Relaxed structures from a DFT study of an adatom of C on free-standing monolayer 2H-MoS2

They can include metastable forms and reference structures, such as a clean host or a free molecule. Learned potentials proposed many of the starting structures, and made any amorphous part.

A slab (CMo36S72, charge +1, net moment 1 μB), relaxed in HSE06:
109
Lattice="18.902 0 0 -9.451 16.3696 0 0 0 19" pbc="T T F"
S 9.438 1.811 7.639
S 12.572 1.803 7.642
S 11.011 4.557 7.633
S 14.17 4.56 7.647
S 12.592 7.295 7.644
S 6.299 1.816 7.671
S 15.704 1.777 7.695
S -1.559 4.557 7.704
S 4.713 4.557 7.706
S 7.862 4.558 7.654
S 0.012 7.239 7.727
S -3.145 7.286 7.668
S 3.147 7.264 7.718
S 6.292 7.288 7.682
S 9.438 7.295 7.654
S -4.729 10.013 7.663
S -1.567 9.99 7.68
S 1.581 9.985 7.7
S 4.729 10.009 7.702
S 7.87 10.026 7.692
S 11.012 10.027 7.673
S -6.315 12.749 7.697
S -3.154 12.728 7.674
S 0.005 12.717 7.676
S 3.162 12.723 7.697
S 6.322 12.755 7.732
S 9.437 12.764 7.734
S -1.581 15.45 7.663
S 1.576 15.443 7.664
S 4.737 15.444 7.713
S -4.741 15.461 7.706
S 3.151 1.819 7.771
S 1.583 4.504 7.789
S -7.912 15.505 7.81
S 7.928 15.508 7.833
S 0.038 1.827 7.912
Mo 7.886 2.732 9.199
Mo 11.004 2.732 9.182
Mo 14.113 2.734 9.198
Mo 6.309 5.466 9.228
Mo 9.446 5.466 9.191
Mo 12.583 5.468 9.183
Mo 15.732 5.473 9.217
Mo -1.58 8.18 9.238
Mo 4.73 8.19 9.248
Mo 7.876 8.193 9.223
Mo 11.02 8.193 9.202
Mo 14.168 8.191 9.204
Mo -6.301 10.911 9.223
Mo -3.149 10.907 9.219
Mo 0 10.905 9.233
Mo 3.149 10.909 9.248
Mo 9.448 10.918 9.248
Mo -4.716 13.632 9.239
Mo -1.572 13.634 9.217
Mo 1.572 13.635 9.227
Mo -3.136 16.364 9.227
Mo -0.002 16.366 9.201
Mo 3.131 16.366 9.22
Mo 15.714 0 9.297
Mo 4.773 2.735 9.255
Mo 17.199 2.751 9.274
Mo -0.003 5.441 9.304
Mo 3.164 5.463 9.288
Mo 1.577 8.179 9.264
Mo 6.302 10.918 9.256
Mo -7.867 13.627 9.286
Mo 4.719 13.636 9.264
Mo 7.876 13.647 9.317
Mo -6.265 16.355 9.307
Mo 1.672 2.721 9.406
Mo 0.032 0.009 9.465
S 9.453 1.822 10.743
S 12.547 1.831 10.75
S 11.016 4.553 10.731
S 14.132 4.565 10.743
S 12.589 7.275 10.743
C -0.832 1.822 10.791
S 6.363 1.816 10.775
S 15.576 1.832 10.813
S 7.897 4.55 10.753
S -1.64 4.58 10.809
S 4.773 4.562 10.806
S -3.178 7.285 10.768
S -0.014 7.29 10.814
S 3.166 7.296 10.815
S 6.318 7.28 10.781
S 9.457 7.273 10.753
S -4.726 9.995 10.763
S -1.583 10.002 10.778
S 1.568 10.008 10.797
S 4.725 10.004 10.799
S 7.88 9.993 10.791
S 11.033 9.99 10.771
S -6.27 12.698 10.797
S -3.135 12.718 10.773
S -0.005 12.73 10.774
S 3.13 12.727 10.795
S 6.28 12.716 10.827
S 9.461 12.701 10.833
S -4.666 15.431 10.808
S -1.558 15.454 10.763
S 1.557 15.462 10.764
S 4.67 15.454 10.81
S 3.334 1.8 10.863
S 1.603 4.594 10.875
S -7.785 15.357 10.889
S 7.823 15.437 10.902
S 0.655 1.636 11.367

A slab (CMo36S72, charge +1, net moment 1 μB), relaxed in HSE06:
109
Lattice="18.902 0 0 -9.451 16.3696 0 0 0 19" pbc="T T F"
S -0.001 1.951 7.772
S -7.801 15.41 7.805
S 7.8 15.41 7.805
S 3.179 1.821 7.912
S 6.314 1.814 7.94
S 9.45 1.814 7.949
S 12.587 1.814 7.941
S 15.721 1.821 7.913
S 7.878 4.547 7.945
S 11.022 4.547 7.945
S -1.594 4.555 7.922
S 1.593 4.555 7.922
S 4.734 4.557 7.937
S 14.166 4.556 7.937
S -3.154 7.28 7.949
S -0.001 7.272 7.949
S 3.153 7.28 7.949
S 6.3 7.279 7.947
S 9.45 7.275 7.947
S 12.6 7.279 7.947
S 7.87 9.999 7.944
S 11.03 9.999 7.944
S -6.308 12.727 7.942
S 6.306 12.728 7.942
S 9.45 12.716 7.933
S -4.728 15.466 7.942
S 4.726 15.466 7.942
S -4.728 10.006 7.955
S -1.577 10.005 7.957
S 1.575 10.005 7.957
S 4.726 10.006 7.955
S -3.156 12.735 7.957
S -0.001 12.733 7.96
S 3.154 12.735 7.957
S -1.577 15.459 7.957
S 1.576 15.459 7.957
Mo -0.001 0.032 9.071
Mo 1.606 2.705 9.435
Mo 17.294 2.705 9.435
Mo 3.124 0.015 9.467
Mo 6.292 0.003 9.499
Mo 9.45 0.001 9.503
Mo 12.608 0.003 9.499
Mo 15.777 0.015 9.468
Mo 4.737 2.732 9.479
Mo 7.878 2.728 9.495
Mo 11.023 2.728 9.495
Mo 14.164 2.731 9.479
Mo -0.001 5.433 9.478
Mo 3.153 5.453 9.488
Mo 6.304 5.458 9.492
Mo 9.45 5.457 9.495
Mo 12.597 5.458 9.493
Mo 15.747 5.453 9.488
Mo -1.577 8.179 9.499
Mo 1.575 8.179 9.499
Mo 4.727 8.185 9.5
Mo 7.875 8.184 9.496
Mo 11.025 8.184 9.496
Mo 14.173 8.185 9.5
Mo -3.155 10.915 9.504
Mo -0.001 10.912 9.505
Mo 3.154 10.915 9.504
Mo 6.306 10.917 9.499
Mo 9.45 10.905 9.487
Mo 12.594 10.917 9.499
Mo -1.58 13.643 9.505
Mo 1.578 13.643 9.505
Mo 7.896 13.649 9.473
Mo 11.004 13.649 9.472
Mo -4.744 13.65 9.494
Mo 4.742 13.65 9.494
S 3.161 1.829 11.011
S 6.3 1.824 11.041
S 9.45 1.822 11.048
S 12.6 1.824 11.041
S 15.74 1.829 11.012
S -1.573 4.508 11.013
S 1.572 4.508 11.013
S 4.728 4.546 11.036
S 7.876 4.548 11.043
S 11.024 4.548 11.043
S 14.172 4.546 11.036
S -3.151 7.267 11.044
S -0.001 7.252 11.037
S 3.15 7.267 11.044
S 6.302 7.274 11.045
S 9.45 7.274 11.044
S 12.598 7.274 11.046
S -4.732 10.006 11.049
S -1.578 9.999 11.05
S 1.576 9.999 11.05
S 4.73 10.006 11.049
S 7.879 10.001 11.044
S 11.022 10.001 11.044
S -6.325 12.749 11.035
S -3.165 12.739 11.047
S 3.163 12.739 11.048
S 6.323 12.749 11.035
S 9.45 12.72 11.023
S -4.762 15.474 11.034
S -1.583 15.464 11.05
S 1.581 15.464 11.05
S 4.76 15.474 11.035
S -0.001 1.717 11.051
S -0.001 12.733 11.053
C 9.45 16.277 11.087
S -7.889 15.452 11.226
S 7.887 15.452 11.228

A slab (CMo36S72, charge -1, net moment 1 μB), relaxed in r2SCAN+rVV10:
109
Lattice="19.0338 0 0 -9.5169 16.4837 0 0 0 19" pbc="T T F"
S -0.055 2.068 7.757
S -7.752 15.399 7.757
S 7.894 15.546 7.904
S 3.139 1.812 7.971
S 6.337 1.816 7.996
S 9.512 1.825 8.02
S 12.675 1.833 8.017
S 15.824 1.847 7.982
S -1.615 4.631 7.993
S 1.58 4.65 7.959
S 4.742 4.579 7.996
S 7.922 4.573 8.019
S 11.097 4.579 8.028
S 14.266 4.597 8.022
S -3.174 7.34 8.038
S 3.173 7.348 8.02
S 6.337 7.324 8.021
S 9.514 7.32 8.028
S 12.691 7.327 8.037
S -0.003 7.359 8.02
S -4.746 10.063 8.038
S -1.575 10.079 8.036
S 1.595 10.087 8.03
S 4.765 10.082 8.025
S 7.926 10.059 8.018
S 11.115 10.055 8.023
S -6.313 12.768 7.992
S -3.144 12.8 8.019
S 0.018 12.82 8.03
S 3.187 12.828 8.026
S 6.358 12.82 8
S 9.512 12.779 7.983
S -4.698 15.526 7.958
S -1.566 15.556 8.019
S 1.598 15.568 8.025
S 4.766 15.579 7.999
Mo 0.208 0.119 8.923
Mo 15.878 0.029 9.532
Mo 4.732 2.731 9.525
Mo 1.497 2.809 9.471
Mo 17.425 2.765 9.506
Mo 7.965 13.735 9.532
Mo 11.108 13.706 9.506
Mo -6.334 16.374 9.47
Mo 12.703 0.001 9.574
Mo 7.914 2.735 9.566
Mo 11.093 2.745 9.578
Mo 14.262 2.758 9.563
Mo -3.175 5.504 9.582
Mo 0.002 5.515 9.552
Mo 3.157 5.501 9.557
Mo 6.326 5.485 9.566
Mo 9.507 5.488 9.58
Mo 12.683 5.495 9.587
Mo -4.757 8.242 9.598
Mo 4.76 8.249 9.58
Mo 7.924 8.233 9.579
Mo 11.101 8.235 9.587
Mo -1.582 8.252 9.591
Mo 1.589 8.255 9.582
Mo -6.337 10.981 9.583
Mo -3.16 10.986 9.591
Mo 0.013 10.996 9.59
Mo 3.186 10.999 9.584
Mo 6.354 11 9.574
Mo 9.52 10.971 9.563
Mo -4.739 13.726 9.551
Mo -1.572 13.731 9.581
Mo 1.602 13.742 9.584
Mo 4.788 13.753 9.564
Mo -3.173 16.466 9.556
Mo 0.008 16.48 9.579
S 3.107 1.791 11.006
C 9.511 16.481 10.972
S 6.301 1.821 11.101
S 9.5 1.829 11.13
S 12.689 1.833 11.128
S 15.865 1.845 11.087
S 4.729 4.545 11.102
S -1.57 4.561 11.109
S 1.563 4.561 11.1
S 7.908 4.565 11.124
S 11.092 4.573 11.137
S 14.274 4.576 11.135
S -3.165 7.325 11.148
S 0.006 7.324 11.133
S 3.172 7.322 11.128
S 6.335 7.312 11.131
S 9.507 7.318 11.137
S 12.684 7.322 11.148
S -4.754 10.078 11.148
S -1.574 10.079 11.149
S 1.601 10.082 11.143
S 4.772 10.084 11.136
S 7.933 10.071 11.129
S 11.1 10.072 11.135
S -6.35 12.842 11.109
S -3.17 12.826 11.133
S 0.015 12.828 11.143
S 3.204 12.838 11.131
S 9.531 12.816 11.087
S 6.385 12.851 11.113
S -4.784 15.555 11.1
S -1.59 15.569 11.127
S 1.602 15.574 11.135
S 4.805 15.587 11.113
S -0.023 1.775 11.187
S -7.989 15.577 11.185
S 7.978 15.595 11.243

A slab (CMo36S72, charge -1, net moment 3 μB), relaxed in r2SCAN+rVV10:
109
Lattice="19.0338 0 0 -9.5169 16.4837 0 0 0 19" pbc="T T F"
S 0 2.003 7.789
S -7.781 15.481 7.787
S 7.783 15.482 7.788
S 3.196 1.845 7.969
S 6.36 1.83 8.005
S 9.518 1.829 8.022
S 12.675 1.83 8.006
S 15.839 1.845 7.969
S -1.599 4.602 7.982
S 1.601 4.602 7.982
S 4.765 4.592 8.006
S 7.933 4.579 8.021
S 11.102 4.579 8.021
S 14.27 4.592 8.006
S -3.171 7.331 8.022
S 0.001 7.334 8.018
S 3.173 7.331 8.022
S 6.343 7.327 8.022
S 9.518 7.324 8.02
S 12.692 7.327 8.022
S -4.753 10.07 8.021
S -1.584 10.073 8.028
S 1.586 10.074 8.028
S 4.754 10.07 8.022
S 7.923 10.061 8.005
S 11.113 10.06 8.005
S -6.33 12.796 7.981
S -3.163 12.816 8.017
S 0.001 12.819 8.028
S 3.166 12.816 8.018
S 6.332 12.796 7.982
S 9.518 12.793 7.968
S -4.73 15.568 7.982
S -1.58 15.565 8.022
S 1.583 15.565 8.022
S 4.731 15.568 7.982
Mo 0.002 -0.001 8.926
Mo 15.873 -0.002 9.494
Mo -1.579 2.739 9.494
Mo 1.58 2.738 9.494
Mo 4.769 2.753 9.544
Mo 14.266 2.753 9.545
Mo 0.001 5.481 9.548
Mo 9.518 10.977 9.544
Mo -7.933 13.746 9.493
Mo -4.769 13.742 9.547
Mo 4.771 13.743 9.548
Mo 7.936 13.746 9.493
Mo -6.354 16.481 9.493
Mo 6.342 0.001 9.563
Mo 12.694 0.001 9.564
Mo 7.931 2.746 9.572
Mo 11.105 2.746 9.572
Mo -3.171 5.49 9.564
Mo 3.172 5.49 9.564
Mo 6.344 5.494 9.572
Mo 9.518 5.494 9.575
Mo 12.691 5.494 9.572
Mo -4.756 8.242 9.578
Mo -1.586 8.239 9.577
Mo 1.588 8.24 9.578
Mo 4.758 8.242 9.579
Mo 7.931 8.242 9.571
Mo 11.104 8.242 9.571
Mo -6.347 10.991 9.563
Mo -3.173 10.989 9.577
Mo 0.001 10.989 9.583
Mo 3.176 10.989 9.578
Mo 6.348 10.991 9.563
Mo -1.586 13.738 9.577
Mo 1.588 13.738 9.578
Mo 0.001 16.481 9.579
C 0.001 -0.001 10.983
S 3.161 1.823 11.056
S 6.335 1.832 11.116
S 9.518 1.834 11.129
S 12.7 1.832 11.116
S 15.875 1.824 11.057
S -1.575 4.536 11.091
S 1.576 4.536 11.091
S 4.755 4.57 11.116
S 7.929 4.577 11.127
S 11.106 4.577 11.127
S 14.28 4.57 11.116
S -3.168 7.315 11.128
S 0.001 7.305 11.121
S 3.17 7.315 11.128
S 6.348 7.325 11.128
S 9.518 7.329 11.126
S 12.688 7.325 11.128
S -4.765 10.081 11.127
S -1.589 10.071 11.133
S 1.59 10.071 11.133
S 4.767 10.081 11.128
S 7.937 10.081 11.115
S 11.099 10.081 11.115
S -3.189 12.831 11.12
S 0.001 12.824 11.133
S 3.191 12.831 11.121
S 9.518 12.834 11.055
S -6.375 12.85 11.09
S 6.377 12.851 11.091
S -4.8 15.579 11.09
S -1.596 15.57 11.128
S 1.598 15.57 11.128
S 4.801 15.58 11.091
S 0.001 1.777 11.213
S -7.977 15.594 11.212
S 7.978 15.594 11.212

A slab (CMo36S72, charge -1, net moment 1 μB), relaxed in r2SCAN+rVV10:
109
Lattice="19.0338 0 0 -9.5169 16.4837 0 0 0 19" pbc="T T F"
S 3.169 1.821 7.528
S 6.343 1.815 7.534
S 9.517 1.817 7.533
S 12.691 1.815 7.535
S 15.866 1.82 7.528
S -1.587 4.58 7.504
S 1.588 4.581 7.504
S 4.758 4.568 7.512
S 7.93 4.563 7.516
S 11.105 4.563 7.516
S 14.276 4.568 7.512
S -3.171 7.332 7.505
S 0 7.339 7.504
S 3.171 7.332 7.505
S 6.341 7.319 7.506
S 9.517 7.315 7.505
S 12.694 7.319 7.506
S -4.754 10.081 7.514
S -1.586 10.088 7.517
S 1.587 10.088 7.517
S 4.755 10.081 7.514
S 7.925 10.07 7.509
S 11.109 10.07 7.509
S -6.345 12.831 7.537
S -3.181 12.837 7.541
S 0 12.832 7.536
S 3.182 12.837 7.541
S 6.346 12.831 7.537
S 9.517 12.811 7.532
S -4.772 15.575 7.545
S -1.592 15.568 7.546
S 1.593 15.568 7.546
S 4.773 15.575 7.546
S 0 1.802 7.555
S -7.957 15.569 7.603
S 7.958 15.569 7.603
Mo 4.758 2.744 9.079
Mo 7.931 2.74 9.083
Mo 11.104 2.74 9.083
Mo 14.276 2.744 9.079
Mo 1.602 2.769 9.072
Mo 17.433 2.769 9.072
Mo -3.171 5.502 9.06
Mo 0 5.508 9.057
Mo 3.171 5.502 9.06
Mo 6.343 5.489 9.065
Mo 9.517 5.487 9.066
Mo 12.692 5.489 9.065
Mo -4.756 8.242 9.062
Mo -1.586 8.249 9.063
Mo 1.587 8.249 9.063
Mo 4.757 8.242 9.062
Mo 7.929 8.232 9.059
Mo 11.106 8.232 9.059
Mo -6.341 10.98 9.073
Mo -3.172 10.992 9.079
Mo 0 10.994 9.079
Mo 3.173 10.992 9.079
Mo 6.342 10.98 9.073
Mo 9.517 10.964 9.071
Mo -4.768 13.744 9.103
Mo -1.587 13.737 9.097
Mo 1.588 13.737 9.097
Mo 4.769 13.744 9.103
Mo 7.956 13.701 9.114
Mo 11.079 13.701 9.114
Mo -6.345 16.481 9.093
Mo -3.18 16.477 9.103
Mo 0 16.48 9.099
Mo 3.181 16.477 9.103
Mo 6.346 16.481 9.094
Mo 9.517 16.453 9.166
S 3.172 1.838 10.642
S 6.341 1.836 10.643
S 9.517 1.833 10.645
S 12.693 1.836 10.643
S 15.862 1.838 10.643
S 0 1.917 10.608
S -1.586 4.602 10.62
S 1.587 4.602 10.62
S 4.754 4.586 10.623
S 7.929 4.58 10.625
S 11.105 4.58 10.626
S 14.281 4.586 10.623
S -3.171 7.329 10.617
S 0 7.334 10.617
S 3.172 7.329 10.617
S 6.343 7.321 10.616
S 9.517 7.32 10.615
S 12.692 7.321 10.616
S 7.927 10.05 10.622
S 11.107 10.05 10.622
S -4.756 10.064 10.628
S -1.586 10.071 10.63
S 1.587 10.071 10.63
S 4.757 10.064 10.628
S -6.343 12.792 10.649
S -3.176 12.816 10.646
S 0 12.815 10.648
S 3.177 12.816 10.646
S 6.344 12.792 10.65
S 9.517 12.749 10.668
S -4.777 15.566 10.672
S -1.589 15.565 10.656
S 1.589 15.565 10.656
S 4.778 15.566 10.673
S -7.989 15.423 10.923
S 7.99 15.423 10.923
C 9.518 15.889 11.496

A slab (CMo36S72, charge -1, net moment 1 μB), relaxed in r2SCAN+rVV10:
109
Lattice="19.0338 0 0 -9.5169 16.4837 0 0 0 19" pbc="T T F"
S 3.173 1.831 7.102
S 6.347 1.829 7.109
S 9.52 1.828 7.112
S 12.695 1.826 7.113
S 15.863 1.839 7.106
S 0.001 1.856 7.084
S -1.587 4.58 7.114
S 1.586 4.586 7.107
S 4.759 4.581 7.109
S 7.933 4.579 7.111
S 11.107 4.578 7.113
S 14.279 4.581 7.113
S -3.171 7.328 7.118
S -0.001 7.328 7.116
S 3.17 7.328 7.114
S 6.344 7.328 7.112
S 9.519 7.328 7.113
S 12.693 7.327 7.116
S -4.755 10.073 7.118
S -1.586 10.072 7.119
S 1.584 10.073 7.117
S 4.754 10.073 7.114
S 7.93 10.079 7.113
S 11.108 10.074 7.113
S -6.343 12.818 7.114
S -3.17 12.817 7.116
S -0.001 12.817 7.117
S 3.169 12.818 7.117
S 6.33 12.813 7.099
S 9.525 12.817 7.105
S -7.908 15.555 7.084
S -4.751 15.563 7.107
S -1.584 15.564 7.114
S 1.585 15.563 7.114
S 4.746 15.557 7.099
S 7.923 15.563 7.129
Mo 0.036 0.02 8.607
Mo -1.579 2.743 8.663
Mo 1.584 2.75 8.655
Mo 4.759 2.747 8.66
Mo 7.932 2.746 8.665
Mo 11.105 2.745 8.666
Mo 14.28 2.75 8.665
Mo -3.17 5.496 8.671
Mo 0 5.496 8.668
Mo 3.172 5.495 8.666
Mo 6.345 5.495 8.665
Mo 9.519 5.495 8.666
Mo 12.692 5.494 8.669
Mo -4.756 8.242 8.674
Mo -1.586 8.242 8.674
Mo 1.585 8.242 8.672
Mo 4.758 8.242 8.669
Mo 7.93 8.244 8.666
Mo 11.105 8.243 8.669
Mo -6.341 10.988 8.671
Mo -3.171 10.988 8.674
Mo -0.001 10.988 8.674
Mo 3.169 10.987 8.672
Mo 6.338 10.993 8.668
Mo 9.523 10.991 8.665
Mo -7.93 13.743 8.663
Mo -4.756 13.734 8.668
Mo -1.586 13.734 8.672
Mo 1.584 13.734 8.672
Mo 4.758 13.735 8.67
Mo 7.91 13.708 8.657
Mo -6.343 16.479 8.655
Mo -3.171 16.482 8.666
Mo 0.001 16.481 8.669
Mo 3.173 16.474 8.668
Mo 6.311 16.48 8.658
S 0.007 1.812 10.21
S 3.169 1.829 10.21
S 6.343 1.831 10.219
S 9.518 1.831 10.222
S 12.694 1.829 10.22
S 15.86 1.826 10.22
S -1.582 4.571 10.222
S 1.586 4.573 10.22
S 4.758 4.576 10.219
S 7.931 4.578 10.22
S 11.105 4.576 10.222
S 14.278 4.578 10.226
S -3.171 7.325 10.23
S 0.001 7.323 10.228
S 3.173 7.323 10.224
S 6.346 7.326 10.222
S 9.517 7.327 10.222
S 12.69 7.325 10.226
S -4.758 10.074 10.23
S -1.586 10.072 10.231
S 1.586 10.072 10.23
S 4.758 10.073 10.226
S 7.932 10.078 10.22
S 11.104 10.075 10.226
S -6.349 12.827 10.222
S -3.173 12.821 10.228
S -0.001 12.819 10.23
S 3.173 12.82 10.227
S 6.34 12.821 10.234
S 9.512 12.821 10.22
S -7.943 15.582 10.21
S -4.762 15.569 10.22
S -1.587 15.568 10.224
S 1.586 15.566 10.226
S 4.757 15.562 10.234
S 7.914 15.557 10.306
C 7.852 15.524 11.916

A slab (CMo36S72, charge -2), relaxed in r2SCAN+rVV10:
109
Lattice="19.0338 0 0 -9.5169 16.4837 0 0 0 19" pbc="T T F"
S -0.001 1.969 7.789
S -7.812 15.498 7.788
S 7.814 15.5 7.79
S 15.864 1.83 7.95
S -1.591 4.607 7.943
S 1.59 4.606 7.943
S -6.322 12.802 7.942
S 6.323 12.803 7.943
S 9.517 12.823 7.95
S -4.732 15.557 7.943
S 4.733 15.557 7.943
S 3.169 1.829 7.95
S 6.343 1.822 7.975
S 9.517 1.825 7.986
S 12.69 1.823 7.975
S 4.75 4.581 7.975
S 7.927 4.576 7.986
S 11.105 4.576 7.986
S 14.283 4.582 7.975
S -3.17 7.332 7.986
S 0 7.34 7.978
S 3.17 7.331 7.986
S 6.339 7.328 7.986
S 9.516 7.329 7.986
S 12.694 7.328 7.986
S -4.752 10.072 7.986
S -1.582 10.075 7.986
S 1.583 10.075 7.987
S 4.752 10.072 7.986
S 7.924 10.078 7.975
S 11.109 10.078 7.975
S -3.16 12.813 7.978
S 0.001 12.816 7.987
S 3.161 12.813 7.979
S -1.582 15.562 7.986
S 1.583 15.562 7.986
Mo 0.003 0.001 8.967
Mo 4.75 2.742 9.514
Mo 7.926 2.74 9.537
Mo 11.107 2.74 9.537
Mo 14.283 2.742 9.514
Mo -1.54 2.769 9.476
Mo 1.538 2.768 9.477
Mo -3.16 5.494 9.532
Mo 0 5.498 9.517
Mo 3.159 5.494 9.533
Mo 6.337 5.493 9.537
Mo 9.516 5.494 9.539
Mo 12.696 5.493 9.537
Mo -4.755 8.243 9.543
Mo -1.584 8.246 9.541
Mo 1.584 8.246 9.542
Mo 4.755 8.244 9.543
Mo 7.927 8.248 9.537
Mo 11.106 8.248 9.537
Mo -6.338 10.999 9.532
Mo -3.167 10.988 9.541
Mo 0 10.989 9.545
Mo 3.168 10.989 9.542
Mo 6.339 11 9.532
Mo 9.517 10.998 9.514
Mo -4.755 13.733 9.516
Mo -1.583 13.732 9.541
Mo 1.584 13.732 9.541
Mo 4.756 13.734 9.517
Mo -7.888 13.765 9.476
Mo 7.89 13.766 9.477
Mo -6.35 16.43 9.476
Mo 6.35 16.433 9.477
Mo -3.179 16.472 9.532
Mo 0 16.479 9.543
Mo 3.179 16.472 9.532
S 3.142 1.813 11.025
S 15.89 1.815 11.026
S 9.518 12.853 11.025
C -0.001 -0.001 11.067
S 6.323 1.825 11.082
S 9.517 1.829 11.094
S 12.71 1.826 11.082
S -1.565 4.557 11.077
S 1.564 4.557 11.078
S 4.743 4.563 11.082
S 7.925 4.575 11.091
S 11.108 4.575 11.09
S 14.29 4.563 11.082
S -3.167 7.32 11.095
S 0 7.316 11.09
S 3.167 7.32 11.095
S 6.343 7.326 11.094
S 9.517 7.332 11.09
S 12.691 7.326 11.094
S -4.761 10.08 11.095
S -1.585 10.073 11.1
S 1.586 10.073 11.101
S 4.761 10.081 11.095
S 7.936 10.093 11.082
S 11.097 10.093 11.082
S -6.352 12.849 11.077
S -3.181 12.825 11.09
S 0 12.82 11.1
S 3.181 12.825 11.09
S 6.353 12.85 11.077
S -4.788 15.559 11.077
S -1.594 15.565 11.095
S 1.594 15.565 11.095
S 4.789 15.56 11.077
S -0.002 1.774 11.21
S -7.981 15.595 11.209
S 7.98 15.596 11.212

A slab (CMo36S72, charge -2), relaxed in r2SCAN+rVV10:
109
Lattice="19.0338 0 0 -9.5169 16.4837 0 0 0 19" pbc="T T F"
S 3.186 1.824 7.611
S 1.583 4.615 7.624
S 4.774 4.583 7.626
S 3.167 7.342 7.64
S -4.697 15.545 7.634
S 6.378 1.815 7.655
S 9.552 1.819 7.702
S -0.019 1.878 7.668
S 14.288 4.549 7.74
S -1.608 4.575 7.703
S 7.959 4.571 7.67
S 11.13 4.563 7.714
S -3.186 7.33 7.709
S -0.019 7.342 7.666
S 6.354 7.325 7.653
S 9.537 7.324 7.689
S 12.698 7.322 7.718
S -4.778 10.095 7.72
S -1.6 10.08 7.694
S 1.573 10.085 7.672
S 4.743 10.074 7.663
S 7.936 10.075 7.687
S 11.111 10.088 7.717
S -3.173 12.817 7.695
S 0.003 12.823 7.697
S 3.175 12.833 7.714
S 6.318 12.818 7.709
S 9.493 12.825 7.745
S -6.394 12.856 7.748
S -7.935 15.554 7.712
S -1.559 15.559 7.693
S 1.612 15.566 7.727
S 12.724 1.813 7.754
S 15.873 1.767 7.793
S 4.797 15.573 7.784
S 7.959 15.563 7.903
Mo -6.272 16.435 9.126
Mo 4.772 2.749 9.172
Mo 7.944 2.741 9.228
Mo 1.606 2.794 9.168
Mo 0.01 5.514 9.216
Mo 3.181 5.506 9.182
Mo 6.348 5.488 9.201
Mo 9.526 5.49 9.244
Mo -1.587 8.25 9.246
Mo 1.582 8.245 9.213
Mo 4.753 8.233 9.205
Mo 7.928 8.229 9.228
Mo -0.005 10.987 9.245
Mo 3.16 10.975 9.236
Mo 6.318 10.958 9.235
Mo -4.74 13.766 9.243
Mo -3.16 16.474 9.226
Mo 0.1 0.095 9.281
Mo 11.116 2.738 9.279
Mo 14.296 2.732 9.32
Mo -1.572 2.764 9.287
Mo -3.169 5.504 9.273
Mo 12.7 5.489 9.278
Mo 11.106 8.244 9.262
Mo -4.76 8.255 9.271
Mo -3.173 10.996 9.261
Mo 9.508 10.97 9.269
Mo 12.675 11.009 9.283
Mo 7.879 13.641 9.324
Mo -1.583 13.73 9.252
Mo 1.578 13.726 9.269
Mo 4.749 13.714 9.299
Mo 11.016 13.778 9.333
Mo 0.008 16.476 9.265
Mo 3.175 16.467 9.312
Mo 6.336 16.435 9.412
S 3.186 1.793 10.697
S 1.615 4.595 10.747
S 4.752 4.568 10.74
S 6.331 1.838 10.758
S 9.505 1.83 10.813
S 0.075 1.938 10.781
S -1.556 4.615 10.814
S 7.92 4.576 10.777
S 11.098 4.58 10.821
S 14.289 4.59 10.845
S -3.164 7.343 10.819
S 0.014 7.33 10.783
S 3.173 7.315 10.755
S 6.332 7.307 10.764
S 9.506 7.32 10.798
S 12.69 7.331 10.823
S 4.737 10.034 10.783
S 7.907 10.037 10.797
S -4.76 10.094 10.826
S -1.582 10.074 10.808
S 1.58 10.055 10.788
S 11.098 10.07 10.828
S 6.291 12.717 10.848
S -3.177 12.832 10.809
S -0.011 12.807 10.814
S 3.149 12.783 10.823
S -6.355 12.877 10.827
S 1.565 15.549 10.838
S -4.792 15.58 10.796
S -1.597 15.564 10.808
S 12.687 1.827 10.859
S 15.901 1.84 10.889
S 9.476 12.759 10.879
S 4.702 15.524 10.906
S -8.302 15.561 11.132
S 7.645 15.248 11.26
C 9.105 16.044 11.389
